Relaxed structures from a DFT study of F2 adsorbed on a free sheet of graphene

They can include metastable forms and reference structures, such as a clean host or a free molecule. Learned potentials proposed many of the starting structures, and made any amorphous part.

A slab (C50F2), relaxed in r2SCAN+rVV10 with the first atom held:
52
Lattice="12.2736 0 0 -6.1368 10.6293 0 0 0 17" pbc="T T F"
C 0 0 5.001
C 2.455 0.001 5.001
C 4.91 0 5
C 7.365 0 4.998
C 9.819 0 4.997
C 0.001 1.418 5
C 2.455 1.418 4.996
C 4.909 1.418 4.998
C 7.364 1.417 5
C 9.819 1.417 5
C -1.227 2.126 4.999
C 1.228 2.127 4.994
C 3.682 2.128 4.992
C 6.137 2.127 4.997
C 8.592 2.126 5
C -1.226 3.544 4.995
C 1.229 3.545 4.981
C 3.682 3.545 4.979
C 6.136 3.544 4.992
C 8.592 3.543 4.999
C -2.454 4.252 4.997
C 0.001 4.252 4.985
C 2.455 4.254 4.967
C 4.909 4.253 4.979
C 7.364 4.252 4.994
C -2.454 5.669 4.996
C 0.002 5.67 4.98
C 2.456 5.669 4.953
C 4.908 5.67 4.969
C 7.364 5.669 4.992
C -3.682 6.378 4.996
C -1.226 6.378 4.991
C 1.229 6.377 4.966
C 3.682 6.377 4.955
C 6.135 6.377 4.982
C -3.682 7.795 4.998
C -1.226 7.795 4.994
C 1.229 7.794 4.979
C 3.682 7.793 4.97
C 6.136 7.794 4.988
C -4.91 8.503 4.997
C -2.454 8.503 4.999
C 0.001 8.503 4.991
C 2.455 8.502 4.98
C 4.908 8.502 4.984
C -4.909 9.921 5.001
C -2.454 9.921 5.001
C 0.001 9.92 4.997
C 2.455 9.919 4.993
C 4.91 9.92 4.996
F 3.45 5.321 7.738
F 2.635 6.708 7.736

A slab (C50F2), relaxed in r2SCAN+rVV10 with the first atom held:
52
Lattice="12.2736 0 0 -6.1368 10.6293 0 0 0 17" pbc="T T F"
C 0 0 5.001
C 2.455 0.001 4.984
C 4.91 0 4.971
C 7.365 0 4.973
C 9.819 0 4.987
C 0 1.417 4.988
C 2.455 1.418 4.974
C 4.91 1.417 4.965
C 7.365 1.417 4.972
C 9.819 1.417 4.984
C -1.227 2.126 4.982
C 1.227 2.126 4.974
C 3.683 2.126 4.962
C 6.137 2.126 4.965
C 8.592 2.125 4.976
C -1.227 3.542 4.971
C 1.225 3.541 4.962
C 3.685 3.541 4.956
C 6.137 3.542 4.963
C 8.592 3.543 4.972
C 0.001 4.25 4.963
C -2.454 4.251 4.971
C 2.455 4.251 4.973
C 4.909 4.25 4.958
C 7.364 4.251 4.968
C -2.454 5.668 4.971
C 0.001 5.668 4.963
C 2.455 5.672 4.957
C 4.909 5.668 4.964
C 7.364 5.668 4.972
C -3.682 6.377 4.975
C -1.226 6.376 4.968
C 1.229 6.378 4.959
C 3.681 6.378 4.962
C 6.135 6.376 4.974
C -3.682 7.794 4.981
C -1.226 7.794 4.971
C 1.228 7.795 4.966
C 3.682 7.795 4.973
C 6.136 7.794 4.985
C -4.91 8.503 4.989
C -2.454 8.503 4.978
C 0 8.503 4.969
C 2.455 8.503 4.973
C 4.909 8.503 4.986
C -4.91 9.921 4.995
C -2.454 9.921 4.978
C 0 9.92 4.971
C 2.455 9.921 4.978
C 4.91 9.92 4.995
F 2.457 4.225 7.322
F 2.465 4.199 8.894

A slab (C50F2), relaxed in r2SCAN+rVV10 with the first atom held:
52
Lattice="12.2736 0 0 -6.1368 10.6293 0 0 0 17" pbc="T T F"
C 0 0 5.001
C 7.365 1.416 4.943
C 8.594 2.127 4.95
C 8.597 3.543 4.949
C -1.227 10.628 4.944
C 9.821 0 4.997
C 0.001 1.415 4.99
C 2.454 1.415 4.993
C 4.909 1.417 4.96
C 9.824 1.421 4.967
C -1.225 2.125 4.985
C 1.229 2.122 5.012
C 3.679 2.125 5.008
C 6.136 2.127 4.957
C -1.218 3.548 5.006
C 6.138 3.545 4.997
C -2.453 4.253 4.965
C 7.365 4.252 4.971
C -2.454 5.668 4.956
C 7.365 5.665 4.99
C -3.682 6.376 4.959
C -1.227 6.379 4.985
C -3.683 7.792 4.972
C -1.227 7.792 4.971
C -2.459 8.501 4.954
C 0 8.499 4.997
C 7.356 8.497 5.018
C -4.91 9.919 4.996
C -2.456 9.917 4.953
C 0.002 9.917 4.957
C 2.459 9.919 5.011
C 4.909 9.923 5.023
C -3.686 10.623 4.971
C 1.23 10.627 4.961
C 1.235 3.538 5.107
C 3.668 3.541 5.131
C -0.001 4.25 5.092
C 4.916 4.264 5.125
C 0.001 5.675 5.091
C 6.137 6.369 5.1
C 1.222 7.78 5.124
C 6.139 7.794 5.105
C 2.47 8.503 5.135
C 4.904 8.506 5.12
C 2.455 4.219 5.235
C 4.936 5.652 5.228
C 1.202 6.392 5.223
C 3.683 7.825 5.243
C 2.39 5.631 5.737
C 3.747 6.411 5.741
F 2.048 5.442 7.117
F 4.084 6.595 7.122

A slab (C50F2), relaxed in r2SCAN+rVV10 with the first atom held:
52
Lattice="12.2736 0 0 -6.1368 10.6293 0 0 0 17" pbc="T T F"
C 0 0 5.001
C 1.221 7.789 4.846
C -0.008 8.498 4.846
C 2.453 1.408 4.914
C 4.911 1.415 4.904
C 3.677 2.121 4.897
C 3.674 3.536 4.893
C 2.439 4.242 4.905
C 4.898 4.25 4.897
C -0.008 5.665 4.906
C 2.444 5.666 4.872
C 4.9 5.665 4.888
C -1.232 6.372 4.905
C 1.221 6.374 4.862
C 3.669 6.376 4.869
C 6.124 6.375 4.903
C -3.688 7.78 4.91
C -1.232 7.791 4.862
C 3.671 7.791 4.881
C 6.13 7.791 4.906
C -2.457 8.496 4.878
C 2.446 8.496 4.869
C 4.901 8.507 4.919
C 7.357 8.496 4.908
C -4.911 9.912 4.924
C -2.455 9.911 4.875
C -0.007 9.912 4.863
C 2.446 9.915 4.915
C -3.686 10.622 4.905
C -1.231 10.621 4.875
C 1.222 10.622 4.909
C 7.359 1.405 4.991
C 1.219 2.112 4.987
C 6.13 2.118 4.965
C 1.221 3.54 4.975
C 6.132 3.546 4.967
C -0.008 4.253 4.995
C 7.332 4.261 5.049
C -2.455 5.665 4.989
C 7.351 5.657 4.97
C 8.587 6.373 4.968
C 4.901 9.913 4.991
C 3.669 10.621 5.007
C 0.019 1.397 5.078
C 9.781 1.397 5.143
C 8.587 2.086 5.133
C -1.237 3.572 5.136
C -2.431 4.261 5.13
C 11.049 2.116 5.473
C 8.573 3.545 5.457
F -1.171 2.09 6.933
F 8.508 3.584 6.917
